Relaxed crystal structures

LaW4O12 (Im-3m), relaxed in r2SCAN:
{"group": "Im-3m", "cell": {"a": 7.709}, "sites": [["La", "2a", 0, 0, 0], ["W", "8c", 0.25, 0.25, 0.25], ["O", "24h", 0, 0.2445, 0.2445]]}

BaRe4O12 (Im-3m), relaxed in r2SCAN:
{"group": "Im-3m", "cell": {"a": 7.639}, "sites": [["Ba", "2a", 0, 0, 0], ["Re", "8c", 0.25, 0.25, 0.25], ["O", "24h", 0, 0.25, 0.25]]}

SiAs4O12 (Cmmm), relaxed in r2SCAN:
{"group": "Cmmm", "cell": {"a": 6.052, "b": 6.269, "c": 8.287}, "sites": [["Si", "2a", 0, 0, 0], ["As", "4k", 0, 0, 0.3406], ["As", "4l", 0, 0.5, 0.179], ["O", "4g", 0.3062, 0, 0], ["O", "8o", 0.2984, 0, 0.3243], ["O", "4j", 0, 0.191, 0.5], ["O", "8n", 0, 0.1894, 0.1577]]}

SiAs4O12 (P21/c), relaxed in r2SCAN:
{"group": "P2_1/c", "cell": {"a": 13.77, "b": 4.926, "c": 5.114, "beta": 100.32}, "sites": [["Si", "2a", 0, 0, 0], ["As", "4e", 0.1767, 0.0708, 0.864], ["As", "4e", 0.405, 0.0612, 0.0374], ["O", "4e", 0.0443, 0.3107, 0.2513], ["O", "4e", 0.1161, 0.8631, 0.0595], ["O", "4e", 0.2081, 0.3632, 0.0541], ["O", "4e", 0.29, 0.8919, 0.9548], ["O", "4e", 0.3759, 0.3539, 0.8485], ["O", "4e", 0.4628, 0.8485, 0.8349]]}

AlRe4O12 (P21/c), relaxed in r2SCAN:
{"group": "P2_1/c", "cell": {"a": 14.616, "b": 4.809, "c": 5.392, "beta": 104.47}, "sites": [["Al", "2a", 0, 0, 0], ["Re", "4e", 0.1704, 0.0034, 0.7996], ["Re", "4e", 0.4192, 0.016, 0.0609], ["O", "4e", 0.0454, 0.3326, 0.232], ["O", "4e", 0.1198, 0.8161, 0.0801], ["O", "4e", 0.1988, 0.3018, 0.038], ["O", "4e", 0.2916, 0.879, 0.9259], ["O", "4e", 0.381, 0.307, 0.8253], ["O", "4e", 0.4582, 0.7986, 0.7821]]}

CsRe4O12 (Im-3m), relaxed in r2SCAN:
{"group": "Im-3m", "cell": {"a": 7.637}, "sites": [["Cs", "2a", 0, 0, 0], ["Re", "8c", 0.25, 0.25, 0.25], ["O", "24h", 0, 0.2536, 0.2536]]}

RbW4O12 (Im-3m), relaxed in r2SCAN:
{"group": "Im-3m", "cell": {"a": 7.681}, "sites": [["Rb", "2a", 0, 0, 0], ["W", "8c", 0.25, 0.25, 0.25], ["O", "24h", 0, 0.2505, 0.2505]]}

HgW4O12 (Im-3m), relaxed in r2SCAN:
{"group": "Im-3m", "cell": {"a": 7.669}, "sites": [["Hg", "2a", 0, 0, 0], ["W", "8c", 0.25, 0.25, 0.25], ["O", "24h", 0, 0.2484, 0.2484]]}

CaW4O12 (Im-3m), relaxed in r2SCAN:
{"group": "Im-3m", "cell": {"a": 7.657}, "sites": [["Ca", "2a", 0, 0, 0], ["W", "8c", 0.25, 0.25, 0.25], ["O", "24h", 0, 0.2452, 0.2452]]}

BaW4O12 (Im-3m), relaxed in r2SCAN:
{"group": "Im-3m", "cell": {"a": 7.723}, "sites": [["Ba", "2a", 0, 0, 0], ["W", "8c", 0.25, 0.25, 0.25], ["O", "24h", 0, 0.2489, 0.2489]]}

CsW4O12 (Im-3m), relaxed in r2SCAN:
{"group": "Im-3m", "cell": {"a": 7.726}, "sites": [["Cs", "2a", 0, 0, 0], ["W", "8c", 0.25, 0.25, 0.25], ["O", "24h", 0, 0.2529, 0.2529]]}

KW4O12 (Im-3m), relaxed in r2SCAN:
{"group": "Im-3m", "cell": {"a": 7.655}, "sites": [["K", "2a", 0, 0, 0], ["W", "8c", 0.25, 0.25, 0.25], ["O", "24h", 0, 0.2491, 0.2491]]}
